Relaxed point defects in MgAsCaI (P-3m1)

Each is one defect in a periodic cell, named by the atoms that it adds and removes. Nearby atoms may have rearranged, and its site needn't be the most stable one. Unless it was free, the lattice is the bulk crystal's, which may come from another functional.

One interstitial Mg atom (As14Ca14I14Mg15, charge +2), loosely relaxed in r2SCAN+rVV10:
57
Lattice="-8.7232 -7.5545 0 -10.904 3.7773 0 0 0 -14.1597" pbc="T T T"
Mg -13.094 -5.038 -13.225
Mg -8.726 -5.03 -13.222
Mg -15.263 -1.254 -13.227
Mg -10.902 -1.269 -13.225
Mg -6.544 -1.262 -13.188
Mg -2.189 -1.267 -13.221
Mg -8.715 2.513 -13.223
As -10.913 -6.293 -12.391
As -17.442 -2.512 -12.393
As -13.087 -2.517 -12.42
As -8.729 -2.532 -12.374
As -4.347 -2.514 -12.373
As -10.901 1.253 -12.392
As -6.553 1.271 -12.375
Ca -0.001 0.001 -10.798
Ca -10.959 -3.771 -10.642
Ca -6.495 -3.759 -10.633
Ca -15.235 -3.736 -10.641
Ca -13.065 -0.048 -10.641
Ca -8.733 -0.049 -10.633
Ca -4.403 0.033 -10.633
I -8.73 -5.113 -8.755
I -13.113 -5.037 -8.785
I -10.895 -1.287 -8.784
I -6.545 -1.26 -8.783
I -15.256 -1.243 -8.784
I -2.116 -1.227 -8.754
I -8.79 2.559 -8.755
Mg -0.003 -0.001 -7.08
I -10.843 -6.335 -5.414
I -17.511 -2.547 -5.415
I -13.085 -2.518 -5.387
I -8.735 -2.49 -5.383
I -4.372 -2.532 -5.384
I -10.899 1.332 -5.414
I -6.514 1.258 -5.382
Ca -15.226 -3.81 -3.535
Ca -10.896 -3.727 -3.534
Ca -6.564 -3.728 -3.526
Ca -13.135 -0.019 -3.535
Ca -8.67 -0.007 -3.523
Ca -4.394 -0.042 -3.524
Ca 0 -0.002 -3.368
As -13.075 -5.048 -1.792
As -8.728 -5.029 -1.774
As -15.282 -1.263 -1.793
As -2.188 -1.266 -1.773
As -10.901 -1.245 -1.791
As -8.716 2.516 -1.774
As -6.543 -1.26 -1.745
Mg -13.086 -2.515 -0.976
Mg -10.913 -6.29 -0.943
Mg -17.44 -2.51 -0.944
Mg -8.727 -2.508 -0.939
Mg -4.367 -2.523 -0.938
Mg -10.903 1.253 -0.943
Mg -6.535 1.26 -0.94

I in place of one As atom (As13Ca14I15Mg14, charge +2), loosely relaxed in r2SCAN+rVV10:
56
Lattice="-8.7232 -7.5545 0 -10.904 3.7773 0 0 0 -14.1597" pbc="T T T"
Mg -13.126 -5 -13.182
Mg -10.955 -1.275 -13.172
Mg -6.488 -1.252 -13.182
Mg -2.148 -1.305 -13.171
Mg -15.25 -1.216 -13.172
Mg -8.739 2.457 -13.182
Mg -8.725 -5.043 -12.928
As -10.925 -6.303 -12.414
As -17.434 -2.535 -12.413
As -13.11 -2.511 -12.375
As -8.717 -2.503 -12.412
As -4.34 -2.505 -12.373
As -10.899 1.23 -12.375
As -6.542 1.256 -12.399
Ca -15.268 -3.791 -10.569
Ca -10.96 -3.762 -10.558
Ca -6.501 -3.745 -10.559
Ca -8.713 0.001 -10.568
Ca -4.371 0.003 -10.568
Ca -10.896 3.717 -10.559
Ca -13.087 -0.004 -10.548
I -13.09 -5.051 -8.76
I -8.725 -5.041 -8.838
I -15.291 -1.272 -8.775
I -10.891 -1.276 -8.774
I -6.548 -1.261 -8.76
I -2.181 -1.245 -8.772
I -8.718 2.517 -8.758
I -13.232 -2.456 -5.48
I -4.228 -2.419 -5.481
I -10.871 1.104 -5.481
I -10.853 -6.25 -5.365
I -8.714 -2.586 -5.366
I -17.509 -2.494 -5.362
I -6.537 1.259 -5.418
Ca -6.319 -3.655 -3.736
Ca -11.122 -3.647 -3.736
Ca -10.91 3.522 -3.734
Ca -15.304 -3.794 -3.613
Ca -13.08 -0.002 -3.589
Ca -8.689 -0.029 -3.613
Ca -4.354 0.037 -3.613
As -13.101 -5.007 -1.802
I -8.722 -5.041 -1.837
As -10.929 -1.274 -1.794
As -6.505 -1.266 -1.798
As -2.16 -1.278 -1.796
As -15.263 -1.235 -1.795
As -8.743 2.484 -1.8
Mg -6.541 1.258 -0.958
Mg -11.18 -6.448 -0.865
Mg -17.185 -2.679 -0.865
Mg -13.106 -2.506 -0.927
Mg -4.34 -2.509 -0.925
Mg -8.716 -2.211 -0.866
Mg -10.904 1.235 -0.926

I in place of one Ca atom (As14Ca13I15Mg14, charge +1), loosely relaxed in r2SCAN+rVV10:
56
Lattice="-8.7232 -7.5545 0 -10.904 3.7773 0 0 0 -14.1597" pbc="T T T"
Mg -2.276 -1.303 -13.329
Mg -15.17 -1.206 -13.28
Mg -13.217 -4.983 -13.173
Mg -8.585 -5.024 -13.227
Mg -10.894 -1.399 -13.193
Mg -6.519 -1.256 -13.214
Mg -8.649 2.629 -13.233
As -17.272 -2.423 -12.499
As -10.835 -6.304 -12.42
As -8.699 -2.504 -12.371
As -4.352 -2.498 -12.392
As -6.556 1.244 -12.363
As -10.902 1.325 -12.437
As -13.057 -2.514 -12.346
I -0.382 -0.201 -10.891
Ca -15.336 -3.767 -10.588
Ca -6.544 -3.849 -10.59
Ca -8.707 -0.008 -10.562
Ca -10.898 -3.737 -10.519
Ca -4.416 -0.093 -10.455
Ca -13.185 0.035 -10.45
I -8.781 -5.201 -8.875
I -8.913 2.553 -8.905
I -13.135 -5.042 -8.791
I -10.929 -1.224 -8.76
I -15.34 -1.339 -8.719
I -6.652 -1.344 -8.742
I -2.656 -1.508 -8.423
I -10.895 -6.261 -5.357
I -17.394 -2.488 -5.408
I -13.019 -2.523 -5.368
I -8.725 -2.501 -5.372
I -10.868 1.274 -5.367
I -6.494 1.287 -5.39
I -4.375 -2.502 -5.344
Ca -6.539 -3.771 -3.567
Ca -19.569 -3.741 -3.613
Ca -15.231 -3.747 -3.585
Ca -13.059 0.016 -3.591
Ca -8.668 0.03 -3.576
Ca -4.349 0.018 -3.568
Ca -10.856 -3.768 -3.539
As -8.659 -5.009 -1.775
As -15.177 -1.228 -1.837
As -6.528 -1.241 -1.77
As -2.167 -1.242 -1.81
As -8.661 2.562 -1.793
As -13.015 -5.045 -1.666
As -10.863 -1.186 -1.686
Mg -10.789 -6.3 -1.028
Mg -17.335 -2.459 -0.984
Mg -4.373 -2.515 -1.005
Mg -10.854 1.371 -1.045
Mg -13.05 -2.493 -0.949
Mg -8.682 -2.491 -0.941
Mg -6.535 1.252 -0.937

I in place of one Ca atom (As14Ca13I15Mg14, charge +3), loosely relaxed in r2SCAN+rVV10:
56
Lattice="-8.7232 -7.5545 0 -10.904 3.7773 0 0 0 -14.1597" pbc="T T T"
Mg -8.737 -4.914 -13.308
Mg -2.269 -1.339 -13.298
Mg -8.614 2.456 -13.299
Mg -13.209 -4.964 -13.2
Mg -10.909 -1.402 -13.197
Mg -6.546 -1.262 -13.227
Mg -15.143 -1.178 -13.201
As -10.825 -6.349 -12.378
As -17.533 -2.563 -12.378
As -4.391 -2.52 -12.35
As -10.886 1.334 -12.382
As -13.094 -2.517 -12.312
As -8.721 -2.489 -12.342
As -6.516 1.236 -12.344
I -8.716 -7.523 -10.981
Ca -15.227 -3.804 -10.473
Ca -10.899 -3.724 -10.466
Ca -6.543 -3.719 -10.491
Ca -13.127 -0.011 -10.48
Ca -8.677 -0.021 -10.498
Ca -4.402 -0.025 -10.509
I -8.718 -5.099 -8.766
I -2.096 -1.195 -8.806
I -8.811 2.567 -8.796
I -13.061 -5.058 -8.722
I -15.294 -1.268 -8.721
I -6.534 -1.253 -8.679
I -10.899 -1.22 -8.72
I -10.921 -6.288 -5.391
I -17.426 -2.509 -5.394
I -8.763 -2.536 -5.404
I -4.353 -2.529 -5.398
I -10.906 1.25 -5.399
I -6.534 1.273 -5.398
I -13.092 -2.508 -5.345
Ca -8.722 -7.553 -3.676
Ca -15.274 -3.788 -3.595
Ca -10.907 -3.789 -3.589
Ca -6.561 -3.758 -3.617
Ca -13.089 0.018 -3.599
Ca -8.702 0.004 -3.623
Ca -4.37 -0.02 -3.615
As -8.729 -4.999 -1.802
As -6.546 -1.258 -1.788
As -2.208 -1.283 -1.798
As -8.684 2.503 -1.8
As -13.021 -5.053 -1.672
As -15.316 -1.302 -1.673
As -10.92 -1.196 -1.68
Mg -10.827 -6.346 -1.045
Mg -17.529 -2.557 -1.048
Mg -13.09 -2.513 -0.952
Mg -8.711 -2.46 -0.984
Mg -4.414 -2.525 -0.981
Mg -6.502 1.223 -0.979
Mg -10.892 1.351 -1.046

I in place of one Ca atom (As14Ca13I15Mg14, charge -1), loosely relaxed in r2SCAN+rVV10:
56
Lattice="-8.7232 -7.5545 0 -10.904 3.7773 0 0 0 -14.1597" pbc="T T T"
Mg -8.562 -5.002 -13.271
Mg -10.866 -1.318 -13.266
Mg -13.234 -4.964 -13.192
Mg -6.516 -1.252 -13.21
Mg -15.219 -1.221 -13.227
Mg -2.092 -1.23 -13.227
Mg -8.814 2.563 -13.126
As -10.898 -5.998 -12.736
As -17.363 -2.468 -12.457
As -10.898 1.139 -12.508
As -13.068 -2.488 -12.398
As -8.669 -2.516 -12.425
As -4.316 -2.457 -12.408
As -6.579 1.258 -12.385
Ca -15.365 -3.782 -10.605
Ca -10.824 -3.762 -10.6
Ca -6.564 -3.821 -10.6
Ca -13.058 0.056 -10.622
Ca -8.79 0.057 -10.629
I -1.499 0.144 -10.603
Ca -4.491 -0.097 -10.478
I -8.844 2.55 -8.897
I -13.085 -5.025 -8.848
I -15.272 -1.3 -8.815
I -10.936 -1.255 -8.805
I -6.655 -1.257 -8.752
I -8.666 -4.737 -8.633
I -2.442 -1.723 -8.265
I -10.863 -6.313 -5.362
I -17.382 -2.526 -5.4
I -13.06 -2.533 -5.41
I -8.67 -2.495 -5.361
I -10.822 1.228 -5.379
I -6.482 1.264 -5.388
I -4.385 -2.541 -5.299
Ca -10.857 -3.766 -3.589
Ca -13.03 -0.024 -3.576
Ca -10.811 3.746 -3.584
Ca -15.229 -3.783 -3.549
Ca -6.518 -3.81 -3.532
Ca -8.658 0.003 -3.541
Ca -4.344 -0.007 -3.541
As -13.052 -5.05 -1.75
As -8.639 -5.043 -1.838
As -10.858 -1.31 -1.843
As -6.499 -1.258 -1.77
As -2.121 -1.293 -1.82
As -15.192 -1.243 -1.808
As -8.69 2.516 -1.778
Mg -10.812 -6.327 -1.162
Mg -17.346 -2.524 -0.951
Mg -13.04 -2.509 -0.953
Mg -8.679 -2.524 -0.975
Mg -4.308 -2.498 -0.956
Mg -10.853 1.195 -0.969
Mg -6.555 1.257 -0.923

I in place of one Ca atom (As14Ca13I15Mg14, charge -3), loosely relaxed in r2SCAN+rVV10:
56
Lattice="-8.7232 -7.5545 0 -10.904 3.7773 0 0 0 -14.1597" pbc="T T T"
Mg -13.222 -5.011 -13.326
Mg -15.146 -1.218 -13.313
Mg -10.876 -1.359 -13.193
Mg -6.537 -1.339 -13.15
Mg -2.096 -1.214 -13.184
Mg -8.818 2.553 -13.131
Mg -8.714 -5.355 -13.023
As -11.151 -6.262 -12.659
As -17.189 -2.498 -12.61
As -4.312 -2.521 -12.468
As -10.911 1.152 -12.464
As -8.702 -2.658 -12.404
As -13.065 -2.557 -12.446
As -6.602 1.222 -12.448
Ca -15.295 -3.839 -10.687
Ca -13.149 0.035 -10.709
Ca -8.764 -0.031 -10.652
Ca -4.238 -0.016 -10.707
Ca -10.683 -4.052 -10.518
Ca -6.807 -4.116 -10.446
I -8.745 -6.634 -10.292
I -6.435 -1.263 -9.004
I -11.057 -1.201 -8.928
I -13.045 -5.077 -8.845
I -15.296 -1.376 -8.829
I -8.48 2.292 -8.753
I -2.422 -1.478 -8.717
I -8.792 -3.961 -8.098
I -10.913 -6.311 -5.379
I -17.468 -2.499 -5.403
I -13.05 -2.52 -5.43
I -4.399 -2.536 -5.379
I -6.55 1.23 -5.372
I -10.864 1.267 -5.395
I -8.691 -2.36 -5.066
Ca -15.276 -3.768 -3.605
Ca -13.048 0.007 -3.586
Ca -10.909 -3.799 -3.528
Ca -6.521 -3.795 -3.487
Ca -4.384 -0.025 -3.546
Ca -10.9 3.772 -3.534
Ca -8.726 0.097 -3.413
As -13.172 -5.019 -1.906
As -15.193 -1.222 -1.901
As -8.714 -5.101 -1.789
As -10.881 -1.31 -1.79
As -2.153 -1.268 -1.841
As -8.747 2.532 -1.787
As -6.539 -1.28 -1.737
Mg -10.982 -6.273 -1.034
Mg -17.355 -2.494 -0.993
Mg -13.069 -2.52 -0.984
Mg -4.311 -2.478 -0.957
Mg -8.706 -2.633 -0.909
Mg -10.917 1.202 -0.924
Mg -6.6 1.244 -0.939

I in place of one Ca atom (As14Ca13I15Mg14, charge +2, atomic moments summing to 0.6 μB), loosely relaxed in r2SCAN+rVV10:
56
Lattice="-8.7232 -7.5545 0 -10.904 3.7773 0 0 0 -14.1597" pbc="T T T"
Mg -8.723 -4.93 -13.326
Mg -2.181 -1.361 -13.257
Mg -8.702 2.418 -13.257
Mg -13.21 -4.969 -13.202
Mg -10.905 -1.385 -13.237
Mg -6.549 -1.275 -13.218
Mg -15.154 -1.173 -13.191
As -10.889 1.148 -12.467
As -10.841 -6.332 -12.403
As -17.506 -2.567 -12.394
As -8.718 -2.525 -12.366
As -4.375 -2.507 -12.357
As -6.53 1.234 -12.361
As -13.1 -2.528 -12.339
I -8.728 -7.27 -10.937
Ca -8.73 -0.008 -10.556
Ca -15.227 -3.796 -10.507
Ca -10.873 -3.716 -10.469
Ca -6.564 -3.706 -10.477
Ca -13.081 0.016 -10.541
Ca -4.397 -0.014 -10.546
I -15.272 -1.247 -8.759
I -2.069 -1.141 -8.838
I -8.849 2.614 -8.83
I -13.065 -5.048 -8.741
I -10.923 -1.181 -8.726
I -6.543 -1.178 -8.712
I -8.713 -4.748 -8.554
I -10.916 -6.319 -5.373
I -17.425 -2.537 -5.376
I -4.358 -2.542 -5.394
I -10.908 1.231 -5.408
I -6.526 1.258 -5.384
I -13.102 -2.534 -5.347
I -8.746 -2.506 -5.348
Ca -15.276 -3.809 -3.568
Ca -10.909 -3.801 -3.586
Ca -6.55 -3.778 -3.59
Ca -13.086 -0.008 -3.589
Ca -8.712 0 -3.596
Ca -4.365 -0.038 -3.586
Ca -10.901 3.739 -3.636
As -8.723 -5.031 -1.812
As -10.92 -1.28 -1.768
As -6.543 -1.272 -1.78
As -2.187 -1.306 -1.789
As -8.705 2.477 -1.79
As -13.033 -5.08 -1.683
As -15.314 -1.304 -1.674
Mg -10.832 -6.363 -1.042
Mg -17.518 -2.584 -1.039
Mg -13.091 -2.535 -0.958
Mg -8.714 -2.489 -0.994
Mg -4.39 -2.514 -0.958
Mg -10.895 1.242 -1.018
Mg -6.525 1.218 -0.961

I in place of one Ca atom (As14Ca13I15Mg14, charge -2, atomic moments summing to 0.6 μB), loosely relaxed in r2SCAN+rVV10:
56
Lattice="-8.7232 -7.5545 0 -10.904 3.7773 0 0 0 -14.1597" pbc="T T T"
Mg -13.177 -5.038 -13.29
Mg -15.169 -1.233 -13.283
Mg -8.721 -5.235 -13.15
Mg -10.896 -1.337 -13.209
Mg -6.549 -1.315 -13.189
Mg -2.112 -1.231 -13.158
Mg -8.808 2.499 -13.182
As -11.071 -6.274 -12.571
As -17.256 -2.546 -12.621
As -10.913 1.16 -12.453
As -13.077 -2.56 -12.429
As -8.71 -2.624 -12.413
As -4.352 -2.534 -12.436
As -6.591 1.221 -12.443
Ca -15.312 -3.844 -10.653
Ca -13.125 0.042 -10.674
Ca -4.305 -0.018 -10.685
Ca -10.761 -3.955 -10.59
Ca -8.76 -0.011 -10.646
Ca -6.681 -3.925 -10.527
I -8.377 -6.458 -10.245
I -13.048 -5.064 -8.853
I -6.49 -1.286 -8.901
I -11.014 -1.214 -8.894
I -15.295 -1.338 -8.83
I -2.305 -1.342 -8.809
I -8.455 2.263 -8.697
I -8.972 -4.199 -8.072
I -10.934 -6.336 -5.36
I -17.473 -2.517 -5.388
I -13.065 -2.53 -5.424
I -4.381 -2.542 -5.389
I -6.54 1.219 -5.364
I -10.886 1.255 -5.397
I -8.696 -2.389 -5.168
Ca -15.27 -3.79 -3.599
Ca -13.062 -0.007 -3.58
Ca -10.919 -3.808 -3.543
Ca -6.524 -3.794 -3.513
Ca -4.384 -0.042 -3.536
Ca -8.735 0.069 -3.459
Ca -10.922 3.749 -3.538
As -13.153 -5.038 -1.87
As -15.219 -1.245 -1.859
As -8.732 -5.09 -1.796
As -10.894 -1.315 -1.799
As -6.549 -1.287 -1.752
As -2.173 -1.281 -1.806
As -8.753 2.502 -1.798
Mg -10.977 -6.296 -0.995
Mg -17.396 -2.528 -1.037
Mg -13.078 -2.54 -0.973
Mg -6.586 1.243 -0.951
Mg -8.72 -2.601 -0.94
Mg -4.333 -2.5 -0.946
Mg -10.932 1.196 -0.929

I in place of one Mg atom (As14Ca14I15Mg13, charge +1), loosely relaxed in r2SCAN+rVV10:
56
Lattice="-8.7232 -7.5545 0 -10.904 3.7773 0 0 0 -14.1597" pbc="T T T"
Mg -13.163 -4.944 -13.323
Mg -2.19 -1.339 -13.278
Mg -15.192 -1.205 -13.291
Mg -10.991 -1.203 -13.296
Mg -6.481 -1.23 -13.278
Mg -8.705 2.408 -13.29
I -8.719 -5.114 -12.495
As -11.174 -6.398 -12.391
As -17.221 -2.674 -12.376
As -13.092 -2.503 -12.388
As -4.377 -2.523 -12.37
As -8.753 -2.272 -12.394
As -6.478 1.247 -12.373
As -10.898 1.288 -12.379
Ca -13.096 0 -10.606
Ca -15.164 -3.832 -10.501
Ca -6.486 -3.771 -10.472
Ca -10.964 -3.724 -10.487
Ca -4.44 -0.079 -10.479
Ca -8.744 0.08 -10.499
Ca -10.902 3.692 -10.428
I -15.233 -1.28 -8.75
I -13.058 -5.086 -8.705
I -8.735 -5.037 -8.703
I -6.603 -1.276 -8.707
I -2.206 -1.305 -8.733
I -10.933 -1.224 -8.744
I -8.681 2.538 -8.695
I -10.944 -6.325 -5.433
I -17.41 -2.53 -5.446
I -13.088 -2.51 -5.399
I -8.741 -2.46 -5.442
I -4.365 -2.516 -5.398
I -10.903 1.262 -5.398
I -6.542 1.263 -5.37
Ca -10.875 -3.792 -3.651
Ca -8.723 -7.512 -3.641
Ca -15.274 -3.766 -3.587
Ca -6.587 -3.787 -3.641
Ca -13.089 0.011 -3.596
Ca -8.73 -0.001 -3.577
Ca -4.359 -0.003 -3.584
As -8.73 -5.033 -2.003
As -13.078 -5.025 -1.812
As -15.287 -1.25 -1.794
As -10.908 -1.251 -1.8
As -6.557 -1.267 -1.79
As -2.185 -1.244 -1.786
As -8.716 2.525 -1.791
Mg -10.84 -6.241 -1.015
Mg -8.74 -2.598 -1
Mg -17.525 -2.475 -1.006
Mg -13.087 -2.5 -1.049
Mg -4.375 -2.508 -1.025
Mg -10.903 1.284 -1.028
Mg -6.526 1.254 -1.026

I in place of one Mg atom (As14Ca14I15Mg13, charge +3), relaxed in r2SCAN+rVV10:
56
Lattice="-8.7232 -7.5545 0 -10.904 3.7773 0 0 0 -14.1597" pbc="T T T"
Mg -13.167 -4.961 -13.281
Mg -2.159 -1.359 -13.25
Mg -15.2 -1.183 -13.258
Mg -11.007 -1.23 -13.259
Mg -6.467 -1.224 -13.257
Mg -8.71 2.413 -13.251
I -8.737 -5.082 -13.167
As -11.073 -6.366 -12.388
As -17.318 -2.6 -12.374
As -13.124 -2.515 -12.367
As -4.359 -2.495 -12.357
As -8.74 -2.355 -12.395
As -10.88 1.25 -12.357
As -6.501 1.246 -12.34
Ca -10.973 -3.717 -10.5
Ca -6.481 -3.747 -10.502
Ca -13.097 -0.004 -10.535
Ca -10.907 3.687 -10.465
Ca -15.137 -3.845 -10.422
Ca -4.477 -0.101 -10.408
Ca -8.752 0.123 -10.42
I -8.734 -5.037 -8.841
I -13.005 -5.111 -8.682
I -15.272 -1.279 -8.735
I -6.655 -1.303 -8.674
I -2.195 -1.277 -8.716
I -10.919 -1.245 -8.726
I -8.693 2.596 -8.666
I -4.315 -2.483 -5.451
I -13.148 -2.487 -5.449
I -10.893 1.209 -5.445
I -6.538 1.264 -5.419
I -10.844 -6.261 -5.337
I -8.732 -2.57 -5.336
I -17.504 -2.485 -5.335
Ca -15.271 -3.783 -3.646
Ca -11.035 -3.698 -3.634
Ca -6.424 -3.702 -3.629
Ca -13.085 0.008 -3.634
Ca -8.712 0.007 -3.638
Ca -4.37 0.003 -3.648
Ca -10.904 3.638 -3.618
As -13.115 -5.013 -1.802
As -8.733 -5.038 -1.849
As -2.171 -1.283 -1.783
As -15.258 -1.229 -1.788
As -10.939 -1.247 -1.79
As -6.521 -1.247 -1.789
As -8.715 2.489 -1.783
Mg -11.018 -6.349 -1.07
Mg -17.347 -2.573 -1.061
Mg -8.732 -2.398 -1.055
Mg -13.109 -2.502 -0.989
Mg -4.355 -2.495 -0.979
Mg -10.891 1.255 -0.976
Mg -6.532 1.256 -0.994

I in place of one Mg atom (As14Ca14I15Mg13, charge -1), relaxed in r2SCAN+rVV10:
56
Lattice="-8.7232 -7.5545 0 -10.904 3.7773 0 0 0 -14.1597" pbc="T T T"
Mg -11.156 -1.143 -13.362
Mg -8.749 2.293 -13.298
Mg -13.099 -5.088 -13.234
Mg -15.251 -1.341 -13.217
Mg -6.54 -1.247 -13.202
Mg -2.292 -1.232 -13.216
I -7.915 -4.451 -12.597
As -8.935 -1.945 -12.48
As -11.034 -6.348 -12.376
As -17.166 -2.896 -12.388
As -13.088 -2.558 -12.418
As -4.395 -2.604 -12.356
As -6.527 1.228 -12.387
As -11.004 1.301 -12.439
Ca -8.737 -7.458 -10.782
Ca -10.777 -3.785 -10.819
Ca -15.144 -3.877 -10.575
Ca -13.041 -0.025 -10.648
Ca -4.345 -0.004 -10.648
Ca -8.757 0.146 -10.528
Ca -6.255 -3.756 -10.229
I -12.93 -5.045 -8.811
I -8.688 -5.02 -8.773
I -10.884 -1.314 -8.815
I -2.13 -1.275 -8.847
I -8.766 2.629 -8.766
I -15.034 -1.386 -8.655
I -6.544 -1.136 -8.715
I -10.996 -6.356 -5.438
I -17.439 -2.557 -5.402
I -13.128 -2.548 -5.355
I -8.762 -2.489 -5.415
I -4.416 -2.53 -5.376
I -10.969 1.245 -5.382
I -6.577 1.244 -5.352
Ca -8.789 -7.528 -3.591
Ca -10.921 -3.844 -3.592
Ca -6.616 -3.812 -3.558
Ca -15.315 -3.804 -3.516
Ca -13.16 -0.01 -3.545
Ca -8.78 -0.024 -3.543
Ca -4.389 -0.021 -3.51
As -8.763 -5.044 -1.982
As -11.006 -1.261 -1.856
As -13.094 -5.081 -1.782
As -15.349 -1.299 -1.76
As -6.594 -1.304 -1.758
As -2.258 -1.244 -1.769
As -8.766 2.469 -1.809
Mg -13.151 -2.579 -1.006
Mg -8.836 -2.57 -0.956
Mg -6.546 1.225 -0.971
Mg -10.992 1.291 -1.024
Mg -4.414 -2.568 -0.943
Mg -17.596 -2.544 -0.908
Mg -10.78 -6.216 -0.843

I in place of one Mg atom (As14Ca14I15Mg13, charge -3), loosely relaxed in r2SCAN+rVV10:
56
Lattice="-8.7232 -7.5545 0 -10.904 3.7773 0 0 0 -14.1597" pbc="T T T"
Mg -13.197 -5.024 -13.193
Mg -15.146 -1.37 -13.219
Mg -2.339 -1.268 -13.213
Mg -6.506 -1.197 -13.196
Mg -10.872 -1.103 -13.225
Mg -8.692 2.435 -13.201
I -8.67 -5.069 -13.043
As -4.42 -2.646 -12.423
As -12.936 -2.499 -12.424
As -10.997 1.393 -12.437
As -11.412 -6.527 -12.26
As -16.922 -2.841 -12.259
As -8.725 -1.973 -12.281
As -6.556 1.244 -12.349
Ca -8.741 -7.369 -10.913
Ca -10.717 -3.855 -10.947
Ca -6.67 -3.903 -10.916
Ca -13.083 -0.003 -10.673
Ca -15.069 -3.839 -10.486
Ca -4.507 -0.125 -10.518
Ca -8.768 0.173 -10.525
I -10.956 -1.33 -8.852
I -2.102 -1.277 -8.851
I -12.923 -5.083 -8.766
I -8.718 -5.036 -8.847
I -6.659 -1.375 -8.777
I -15.294 -1.18 -8.837
I -8.781 2.639 -8.77
I -10.97 -6.344 -5.419
I -17.39 -2.549 -5.422
I -8.748 -2.447 -5.418
I -10.909 1.233 -5.359
I -13.12 -2.499 -5.349
I -4.34 -2.494 -5.35
I -6.548 1.265 -5.321
Ca -8.735 -7.526 -3.589
Ca -10.892 -3.791 -3.595
Ca -6.575 -3.792 -3.586
Ca -15.291 -3.766 -3.46
Ca -13.091 0.004 -3.484
Ca -8.729 -0.018 -3.463
Ca -4.353 0.015 -3.458
As -8.74 -5.034 -2.209
As -13.073 -5.036 -1.756
As -15.285 -1.286 -1.769
As -6.565 -1.282 -1.758
As -10.881 -1.248 -1.777
As -2.212 -1.222 -1.77
As -8.74 2.542 -1.76
Mg -4.396 -2.562 -0.952
Mg -13.029 -2.516 -0.955
Mg -10.944 1.325 -0.957
Mg -6.551 1.255 -0.913
Mg -10.76 -6.178 -0.753
Mg -8.734 -2.702 -0.764
Mg -17.607 -2.436 -0.752

I in place of one Mg atom (As14Ca14I15Mg13, charge +2, atomic moments summing to 0.5 μB), relaxed in r2SCAN+rVV10:
56
Lattice="-8.7232 -7.5545 0 -10.904 3.7773 0 0 0 -14.1597" pbc="T T T"
Mg -13.179 -4.937 -13.314
Mg -2.181 -1.355 -13.269
Mg -15.19 -1.19 -13.283
Mg -10.997 -1.209 -13.279
Mg -6.472 -1.223 -13.269
Mg -8.698 2.396 -13.27
I -8.74 -5.136 -12.731
As -11.176 -6.403 -12.405
As -17.237 -2.662 -12.387
As -13.109 -2.503 -12.385
As -4.369 -2.514 -12.369
As -8.747 -2.286 -12.404
As -6.477 1.242 -12.358
As -10.892 1.274 -12.371
Ca -13.104 -0.006 -10.572
Ca -15.159 -3.839 -10.463
Ca -6.484 -3.756 -10.519
Ca -10.977 -3.717 -10.518
Ca -8.747 0.077 -10.465
Ca -4.452 -0.088 -10.437
Ca -10.9 3.666 -10.45
I -8.741 -5.04 -8.807
I -13.032 -5.092 -8.687
I -15.266 -1.277 -8.744
I -6.622 -1.301 -8.687
I -2.199 -1.299 -8.717
I -10.934 -1.242 -8.738
I -8.684 2.546 -8.679
I -10.873 -6.278 -5.37
I -17.469 -2.494 -5.383
I -13.119 -2.487 -5.424
I -8.735 -2.528 -5.383
I -4.338 -2.493 -5.423
I -10.891 1.236 -5.417
I -6.54 1.268 -5.39
Ca -15.272 -3.766 -3.617
Ca -10.969 -3.726 -3.634
Ca -6.49 -3.731 -3.627
Ca -13.084 0.016 -3.618
Ca -8.72 0.001 -3.603
Ca -4.361 0.005 -3.615
Ca -10.899 3.713 -3.62
As -8.73 -5.031 -1.924
As -13.097 -5.01 -1.815
As -6.539 -1.254 -1.792
As -2.175 -1.262 -1.788
As -15.272 -1.235 -1.797
As -10.92 -1.244 -1.798
As -8.712 2.507 -1.788
Mg -10.939 -6.294 -1.037
Mg -17.426 -2.528 -1.024
Mg -13.096 -2.492 -1.026
Mg -8.735 -2.487 -1.008
Mg -4.365 -2.496 -1.007
Mg -10.894 1.273 -1.002
Mg -6.523 1.255 -1.015

I in place of one Mg atom (As14Ca14I15Mg13, charge -2, atomic moments summing to 0.5 μB), loosely relaxed in r2SCAN+rVV10:
56
Lattice="-8.7232 -7.5545 0 -10.904 3.7773 0 0 0 -14.1597" pbc="T T T"
Mg -13.323 -4.916 -13.257
Mg -15.03 -1.202 -13.305
Mg -6.551 -1.219 -13.221
Mg -2.296 -1.221 -13.211
Mg -10.826 -1.146 -13.23
Mg -8.727 2.49 -13.197
I -8.652 -5.747 -12.7
As -11.529 -6.426 -12.355
As -16.752 -2.753 -12.406
As -4.404 -2.556 -12.422
As -12.934 -2.463 -12.43
As -8.72 -2.294 -12.394
As -6.605 1.238 -12.369
As -10.981 1.367 -12.398
Ca -6.621 -3.966 -10.899
Ca -10.775 -3.9 -10.885
Ca -13.1 -0.029 -10.666
Ca -8.75 0.01 -10.642
Ca -15.089 -3.844 -10.487
Ca -4.536 -0.1 -10.539
Ca -10.975 3.662 -10.471
I -10.94 -1.355 -8.877
I -12.954 -5.096 -8.752
I -8.708 -5.079 -8.79
I -6.658 -1.442 -8.829
I -15.299 -1.237 -8.823
I -8.696 2.477 -8.754
I -2.266 -1.358 -8.747
I -10.943 -6.285 -5.385
I -17.415 -2.493 -5.411
I -13.095 -2.459 -5.358
I -8.742 -2.414 -5.427
I -10.899 1.304 -5.364
I -4.363 -2.453 -5.347
I -6.542 1.306 -5.342
Ca -10.867 -3.74 -3.584
Ca -6.585 -3.739 -3.581
Ca -8.728 -7.47 -3.546
Ca -15.283 -3.717 -3.503
Ca -8.73 0.035 -3.497
Ca -13.078 0.065 -3.523
Ca -4.361 0.061 -3.489
As -8.726 -4.986 -2.031
As -13.112 -4.982 -1.789
As -15.24 -1.201 -1.82
As -10.866 -1.196 -1.788
As -6.565 -1.233 -1.784
As -2.196 -1.166 -1.763
As -8.751 2.585 -1.761
Mg -13.01 -2.467 -0.997
Mg -4.385 -2.467 -0.978
Mg -10.941 1.348 -0.953
Mg -8.726 -2.646 -0.85
Mg -6.585 1.277 -0.944
Mg -10.847 -6.134 -0.811
Mg -17.492 -2.395 -0.836
